Relaxed structures from a DFT study of Ti(CH3CH(CH3)OH)N adsorbed on N/Ti-terminated TiN(100)

They can include metastable forms and reference structures, such as a clean host or a free molecule. Learned potentials proposed many of the starting structures, and made any amorphous part.

A slab (C3H8N49OTi49), relaxed in rev-vdW-DF2 with the first 48 atoms held:
110
Lattice="10.7848 0 0 -4.148 9.9552 0 0 0 25" pbc="T T F"
N 0.01 0 6
Ti 2.084 0.415 6
N 4.158 0.83 6
Ti 6.232 1.244 6
N 8.306 1.659 6
Ti -0.405 2.074 6
N 1.669 2.489 6
Ti 3.743 2.904 6
N 5.817 3.318 6
Ti 7.891 3.733 6
N -0.82 4.148 6
Ti 1.254 4.563 6
N 3.328 4.978 6
Ti 5.402 5.392 6
N 7.476 5.807 6
Ti -1.234 6.222 6
N 0.84 6.637 6
Ti 2.914 7.052 6
N 4.988 7.466 6
Ti 7.062 7.881 6
N -1.649 8.296 6
Ti 0.425 8.711 6
N 2.499 9.126 6
Ti 4.573 9.54 6
Ti 0.01 0 8.115
N 2.084 0.415 8.115
Ti 4.158 0.83 8.115
N 6.232 1.244 8.115
Ti 8.306 1.659 8.115
N -0.405 2.074 8.115
Ti 1.669 2.489 8.115
N 3.743 2.904 8.115
Ti 5.817 3.318 8.115
N 7.891 3.733 8.115
Ti -0.82 4.148 8.115
N 1.254 4.563 8.115
Ti 3.328 4.978 8.115
N 5.402 5.392 8.115
Ti 7.476 5.807 8.115
N -1.234 6.222 8.115
Ti 0.84 6.637 8.115
N 2.914 7.052 8.115
Ti 4.988 7.466 8.115
N 7.062 7.881 8.115
Ti -1.649 8.296 8.115
N 0.425 8.711 8.115
Ti 2.499 9.126 8.115
N 4.573 9.54 8.115
Ti 2.083 0.421 10.223
N 4.157 0.838 10.249
Ti 6.222 1.266 10.228
N 8.306 1.658 10.237
Ti -0.401 2.072 10.221
N 5.815 3.321 10.248
Ti 7.88 3.726 10.219
N -0.814 4.151 10.244
Ti 1.291 4.559 10.225
Ti 5.373 5.369 10.221
N 7.474 5.807 10.241
Ti -1.225 6.226 10.211
N 0.842 6.633 10.241
Ti 2.918 7.011 10.218
N 4.988 7.466 10.24
Ti 7.066 7.885 10.212
N -1.649 8.296 10.235
Ti 0.423 8.71 10.214
N 2.502 9.12 10.24
Ti 4.574 9.548 10.211
N -4.14 9.954 10.237
N 1.669 2.49 10.257
Ti 3.743 2.933 10.312
N 3.327 4.978 10.275
Ti 4.163 0.748 12.249
Ti 8.318 1.646 12.23
Ti -0.832 4.159 12.229
Ti 7.489 5.829 12.226
Ti 0.826 6.642 12.232
Ti 5 7.47 12.228
Ti -1.659 8.29 12.229
Ti 2.514 9.127 12.222
Ti -4.141 9.938 12.232
Ti 1.592 2.457 12.287
Ti 5.899 3.333 12.289
N 1.222 4.572 12.338
N 5.433 5.426 12.327
N 2.072 0.395 12.373
N 6.246 1.231 12.386
N -0.41 2.071 12.397
N 3.745 2.895 12.416
N 7.9 3.738 12.401
N -1.233 6.22 12.382
N 2.912 7.077 12.372
N 7.061 7.878 12.384
N 0.426 8.706 12.396
N 4.572 9.538 12.384
Ti 3.31 5.047 12.576
Ti 3.86 3.028 14.36
N 3.411 4.708 14.44
H 5.941 0.634 14.95
H 7.278 2.794 15.259
C 5.854 0.531 16.045
H 4.902 0.035 16.282
C 7.213 2.648 16.349
O 4.765 2.659 16.266
H 2.528 9.847 16.398
H 4.8 3.558 16.65
C 5.947 1.89 16.704
H 8.096 2.084 16.686
H 7.241 3.638 16.831
H 5.85 1.789 17.799

A slab (C3H8N49OTi49), relaxed in rev-vdW-DF2 with the first 48 atoms held:
110
Lattice="10.7848 0 0 -4.148 9.9552 0 0 0 25" pbc="T T F"
N 0.01 0 6
Ti 2.084 0.415 6
N 4.158 0.83 6
Ti 6.232 1.244 6
N 8.306 1.659 6
Ti -0.405 2.074 6
N 1.669 2.489 6
Ti 3.743 2.904 6
N 5.817 3.318 6
Ti 7.891 3.733 6
N -0.82 4.148 6
Ti 1.254 4.563 6
N 3.328 4.978 6
Ti 5.402 5.392 6
N 7.476 5.807 6
Ti -1.234 6.222 6
N 0.84 6.637 6
Ti 2.914 7.052 6
N 4.988 7.466 6
Ti 7.062 7.881 6
N -1.649 8.296 6
Ti 0.425 8.711 6
N 2.499 9.126 6
Ti 4.573 9.54 6
Ti 0.01 0 8.115
N 2.084 0.415 8.115
Ti 4.158 0.83 8.115
N 6.232 1.244 8.115
Ti 8.306 1.659 8.115
N -0.405 2.074 8.115
Ti 1.669 2.489 8.115
N 3.743 2.904 8.115
Ti 5.817 3.318 8.115
N 7.891 3.733 8.115
Ti -0.82 4.148 8.115
N 1.254 4.563 8.115
Ti 3.328 4.978 8.115
N 5.402 5.392 8.115
Ti 7.476 5.807 8.115
N -1.234 6.222 8.115
Ti 0.84 6.637 8.115
N 2.914 7.052 8.115
Ti 4.988 7.466 8.115
N 7.062 7.881 8.115
Ti -1.649 8.296 8.115
N 0.425 8.711 8.115
Ti 2.499 9.126 8.115
N 4.573 9.54 8.115
N 0.01 0 10.24
Ti 2.08 0.455 10.217
N 4.155 0.834 10.241
Ti 6.223 1.241 10.211
N 8.309 1.659 10.241
Ti -0.375 2.097 10.221
Ti 3.706 2.907 10.225
N 5.812 3.316 10.244
Ti 7.902 3.74 10.219
N -0.817 4.145 10.248
Ti 5.399 5.394 10.221
N 7.477 5.808 10.237
Ti -1.225 6.201 10.228
N 0.84 6.629 10.249
Ti 2.914 7.046 10.222
N 4.989 7.468 10.237
Ti 7.061 7.873 10.211
N -1.652 8.301 10.24
Ti 0.427 8.711 10.214
N 2.498 9.126 10.235
Ti 4.568 9.537 10.212
N 1.67 2.488 10.275
Ti 1.255 4.533 10.312
N 3.329 4.976 10.257
Ti 4.172 0.824 12.232
Ti 8.293 1.638 12.226
Ti 5.829 3.307 12.229
Ti 7.465 5.82 12.23
Ti 0.834 6.718 12.249
Ti 4.99 7.484 12.232
Ti -1.664 8.294 12.222
Ti 2.509 9.132 12.229
Ti 6.635 9.951 12.228
N -0.435 2.041 12.327
N 3.775 2.894 12.338
Ti -0.902 4.134 12.289
Ti 3.406 5.009 12.287
N 2.086 0.389 12.372
N 6.231 1.247 12.382
N 7.883 3.728 12.401
N 1.253 4.571 12.415
N 5.408 5.396 12.397
N -1.248 6.236 12.387
N 2.925 7.072 12.373
N 7.062 7.883 12.384
N 0.424 8.716 12.396
N 4.573 9.543 12.384
Ti 1.687 2.419 12.575
N 1.587 2.758 14.439
Ti 1.142 4.439 14.36
H -0.913 6.852 14.948
H 8.513 4.71 15.268
C -0.821 6.958 16.042
O 0.246 4.819 16.267
H 0.136 7.445 16.274
C 8.584 4.856 16.358
H -1.636 7.607 16.395
H 0.205 3.923 16.656
H 7.708 5.429 16.698
C -0.926 5.602 16.706
H 8.548 3.867 16.84
H -0.824 5.706 17.8

A slab (C3H8N49OTi49), relaxed in rev-vdW-DF2 with the first 48 atoms held:
110
Lattice="10.7848 0 0 -4.148 9.9552 0 0 0 25" pbc="T T F"
N 0.01 0 6
Ti 2.084 0.415 6
N 4.158 0.83 6
Ti 6.232 1.244 6
N 8.306 1.659 6
Ti -0.405 2.074 6
N 1.669 2.489 6
Ti 3.743 2.904 6
N 5.817 3.318 6
Ti 7.891 3.733 6
N -0.82 4.148 6
Ti 1.254 4.563 6
N 3.328 4.978 6
Ti 5.402 5.392 6
N 7.476 5.807 6
Ti -1.234 6.222 6
N 0.84 6.637 6
Ti 2.914 7.052 6
N 4.988 7.466 6
Ti 7.062 7.881 6
N -1.649 8.296 6
Ti 0.425 8.711 6
N 2.499 9.126 6
Ti 4.573 9.54 6
Ti 0.01 0 8.115
N 2.084 0.415 8.115
Ti 4.158 0.83 8.115
N 6.232 1.244 8.115
Ti 8.306 1.659 8.115
N -0.405 2.074 8.115
Ti 1.669 2.489 8.115
N 3.743 2.904 8.115
Ti 5.817 3.318 8.115
N 7.891 3.733 8.115
Ti -0.82 4.148 8.115
N 1.254 4.563 8.115
Ti 3.328 4.978 8.115
N 5.402 5.392 8.115
Ti 7.476 5.807 8.115
N -1.234 6.222 8.115
Ti 0.84 6.637 8.115
N 2.914 7.052 8.115
Ti 4.988 7.466 8.115
N 7.062 7.881 8.115
Ti -1.649 8.296 8.115
N 0.425 8.711 8.115
Ti 2.499 9.126 8.115
N 4.573 9.54 8.115
N 0.008 0.003 10.247
Ti 2.073 0.408 10.218
N 4.163 0.833 10.244
Ti 6.269 1.241 10.224
Ti -0.434 2.051 10.221
N 1.667 2.489 10.24
Ti 3.753 2.908 10.211
N 5.82 3.314 10.241
Ti 7.896 3.693 10.218
N -0.819 4.148 10.24
Ti 1.259 4.566 10.212
N 3.329 4.978 10.235
Ti 5.4 5.392 10.214
N 7.479 5.802 10.24
Ti -1.233 6.23 10.211
N 0.838 6.636 10.237
Ti 2.914 7.057 10.223
N 4.987 7.475 10.25
Ti 7.052 7.902 10.228
N -1.65 8.295 10.237
Ti 0.428 8.709 10.221
N 8.305 1.66 10.275
N 2.499 9.127 10.257
Ti 4.573 9.57 10.312
Ti 4.147 0.841 12.229
Ti 1.682 2.511 12.225
Ti 5.803 3.324 12.232
Ti -0.807 4.152 12.228
Ti 3.319 4.971 12.229
Ti 7.491 5.809 12.222
Ti 0.837 6.619 12.232
Ti -1.637 8.283 12.23
Ti 0.092 0.015 12.288
N 6.2 1.253 12.338
N -0.374 2.108 12.327
Ti 4.992 7.385 12.251
Ti 2.423 9.094 12.286
N 2.093 0.42 12.402
N 3.745 2.901 12.382
N 7.889 3.759 12.372
N 1.254 4.56 12.385
N 5.403 5.388 12.396
N -1.235 6.22 12.384
N 2.902 7.032 12.372
N 7.076 7.868 12.386
N 0.42 8.707 12.397
N 4.575 9.532 12.417
Ti 8.287 1.729 12.575
N 8.386 1.391 14.439
Ti 4.701 9.671 14.362
H 6.915 7.393 14.969
H -2.641 9.622 15.256
C 6.838 7.298 16.065
H 5.916 6.752 16.311
O 5.635 9.366 16.265
C -2.704 9.489 16.348
H 7.696 6.709 16.422
H 9.779 0.322 16.621
C 6.857 8.667 16.71
H -1.793 8.981 16.697
H 1.414 0.531 16.815
H 6.765 8.572 17.806

A slab (C3H8N49OTi49), relaxed in rev-vdW-DF2 with the first 48 atoms held:
110
Lattice="10.7848 0 0 -4.148 9.9552 0 0 0 25" pbc="T T F"
N 0.01 0 6
Ti 2.084 0.415 6
N 4.158 0.83 6
Ti 6.232 1.244 6
N 8.306 1.659 6
Ti -0.405 2.074 6
N 1.669 2.489 6
Ti 3.743 2.904 6
N 5.817 3.318 6
Ti 7.891 3.733 6
N -0.82 4.148 6
Ti 1.254 4.563 6
N 3.328 4.978 6
Ti 5.402 5.392 6
N 7.476 5.807 6
Ti -1.234 6.222 6
N 0.84 6.637 6
Ti 2.914 7.052 6
N 4.988 7.466 6
Ti 7.062 7.881 6
N -1.649 8.296 6
Ti 0.425 8.711 6
N 2.499 9.126 6
Ti 4.573 9.54 6
Ti 0.01 0 8.115
N 2.084 0.415 8.115
Ti 4.158 0.83 8.115
N 6.232 1.244 8.115
Ti 8.306 1.659 8.115
N -0.405 2.074 8.115
Ti 1.669 2.489 8.115
N 3.743 2.904 8.115
Ti 5.817 3.318 8.115
N 7.891 3.733 8.115
Ti -0.82 4.148 8.115
N 1.254 4.563 8.115
Ti 3.328 4.978 8.115
N 5.402 5.392 8.115
Ti 7.476 5.807 8.115
N -1.234 6.222 8.115
Ti 0.84 6.637 8.115
N 2.914 7.052 8.115
Ti 4.988 7.466 8.115
N 7.062 7.881 8.115
Ti -1.649 8.296 8.115
N 0.425 8.711 8.115
Ti 2.499 9.126 8.115
N 4.573 9.54 8.115
N 0.009 0.008 10.249
Ti 2.075 0.436 10.228
N 4.157 0.829 10.237
Ti 6.236 1.242 10.221
N 1.667 2.491 10.248
Ti 3.732 2.896 10.219
N 5.822 3.321 10.244
Ti 7.928 3.73 10.225
Ti 1.225 4.54 10.221
N 3.326 4.978 10.241
Ti 5.412 5.396 10.211
N 7.479 5.803 10.241
Ti -1.23 6.181 10.218
N 0.84 6.637 10.24
Ti 2.918 7.055 10.212
N 4.988 7.466 10.235
Ti 7.059 7.881 10.214
N -1.646 8.291 10.24
Ti 0.426 8.719 10.211
N 2.497 9.124 10.237
Ti 4.572 9.546 10.223
N 8.306 1.66 10.257
Ti -0.405 2.103 10.312
N -0.821 4.149 10.275
Ti 4.17 0.816 12.23
Ti 5.805 3.329 12.229
Ti 3.341 4.999 12.226
Ti 7.462 5.812 12.232
Ti 0.852 6.641 12.228
Ti 4.977 7.46 12.229
Ti -1.634 8.298 12.222
Ti 2.496 9.108 12.232
Ti 6.652 9.874 12.249
Ti 8.229 1.628 12.287
Ti 1.751 2.503 12.289
N 7.859 3.742 12.338
N 1.285 4.596 12.327
N 2.098 0.401 12.387
N 6.227 1.241 12.397
N -0.403 2.065 12.416
N 3.752 2.908 12.402
N 5.404 5.39 12.382
N -1.236 6.247 12.372
N 2.913 7.049 12.385
N 7.062 7.876 12.396
N 0.424 8.709 12.384
N 4.561 9.52 12.373
Ti -0.838 4.218 12.576
Ti -0.288 2.199 14.36
N -0.738 3.879 14.44
H -2.348 9.765 14.953
H 3.134 1.97 15.269
C -2.44 9.661 16.047
O 0.617 1.833 16.267
H -3.392 9.164 16.279
C 3.064 1.824 16.359
H -1.619 9.022 16.402
C 1.798 1.065 16.708
H 3.946 1.261 16.699
H 0.65 2.732 16.651
H 3.089 2.814 16.841
H 1.696 0.961 17.802

A slab (C3H8N49OTi49), relaxed in rev-vdW-DF2 with the first 48 atoms held:
110
Lattice="10.7848 0 0 -4.148 9.9552 0 0 0 25" pbc="T T F"
N 0.01 0 6
Ti 2.084 0.415 6
N 4.158 0.83 6
Ti 6.232 1.244 6
N 8.306 1.659 6
Ti -0.405 2.074 6
N 1.669 2.489 6
Ti 3.743 2.904 6
N 5.817 3.318 6
Ti 7.891 3.733 6
N -0.82 4.148 6
Ti 1.254 4.563 6
N 3.328 4.978 6
Ti 5.402 5.392 6
N 7.476 5.807 6
Ti -1.234 6.222 6
N 0.84 6.637 6
Ti 2.914 7.052 6
N 4.988 7.466 6
Ti 7.062 7.881 6
N -1.649 8.296 6
Ti 0.425 8.711 6
N 2.499 9.126 6
Ti 4.573 9.54 6
Ti 0.01 0 8.115
N 2.084 0.415 8.115
Ti 4.158 0.83 8.115
N 6.232 1.244 8.115
Ti 8.306 1.659 8.115
N -0.405 2.074 8.115
Ti 1.669 2.489 8.115
N 3.743 2.904 8.115
Ti 5.817 3.318 8.115
N 7.891 3.733 8.115
Ti -0.82 4.148 8.115
N 1.254 4.563 8.115
Ti 3.328 4.978 8.115
N 5.402 5.392 8.115
Ti 7.476 5.807 8.115
N -1.234 6.222 8.115
Ti 0.84 6.637 8.115
N 2.914 7.052 8.115
Ti 4.988 7.466 8.115
N 7.062 7.881 8.115
Ti -1.649 8.296 8.115
N 0.425 8.711 8.115
Ti 2.499 9.126 8.115
N 4.573 9.54 8.115
Ti 2.086 0.415 10.223
N 4.158 0.833 10.237
Ti 6.229 1.24 10.209
N 8.304 1.659 10.238
Ti -0.401 2.085 10.217
N 1.67 2.491 10.238
Ti 3.733 2.902 10.215
N 5.815 3.318 10.241
Ti 7.896 3.771 10.217
N -0.824 4.148 10.232
Ti 1.232 4.565 10.247
N 3.335 4.977 10.248
Ti 5.441 5.403 10.219
N 0.833 6.636 10.242
Ti 2.915 7.053 10.215
N 4.994 7.465 10.242
Ti 7.08 7.844 10.223
Ti 0.419 8.711 10.22
N 2.5 9.126 10.232
Ti 4.574 9.528 10.207
N -4.138 9.947 10.243
N 7.476 5.807 10.274
Ti -1.259 6.207 10.305
N -1.65 8.297 10.258
Ti 10.779 0.004 12.227
Ti 4.176 0.837 12.231
Ti 8.288 1.631 12.221
Ti 1.685 2.473 12.235
Ti 5.82 3.306 12.23
Ti 3.339 4.966 12.232
Ti 0.926 6.695 12.239
Ti 4.981 7.478 12.233
Ti 2.507 9.143 12.226
N 7.872 3.689 12.323
Ti -0.823 4.045 12.259
N 7.047 7.902 12.346
Ti -1.654 8.382 12.282
N 2.084 0.42 12.398
N 6.234 1.246 12.382
N -0.41 2.055 12.395
N 3.744 2.906 12.388
N 5.381 5.385 12.38
N -1.222 6.219 12.402
N 2.924 7.058 12.391
N 0.441 8.731 12.37
N 4.577 9.539 12.379
N 1.264 4.562 12.456
Ti 7.413 5.798 12.62
Ti -1.212 5.972 14.309
H 0.978 4.754 14.432
N 7.827 5.808 14.451
H 0.21 2.322 15.172
H 1.953 2.752 15.199
O 0.465 5.025 15.251
C 1.027 2.711 15.799
C 0.676 4.08 16.354
H 1.206 2.003 16.622
H -1.443 3.722 16.605
H 1.523 4.478 16.939
C -0.587 4.09 17.192
H -0.818 5.106 17.545
H -0.461 3.445 18.074
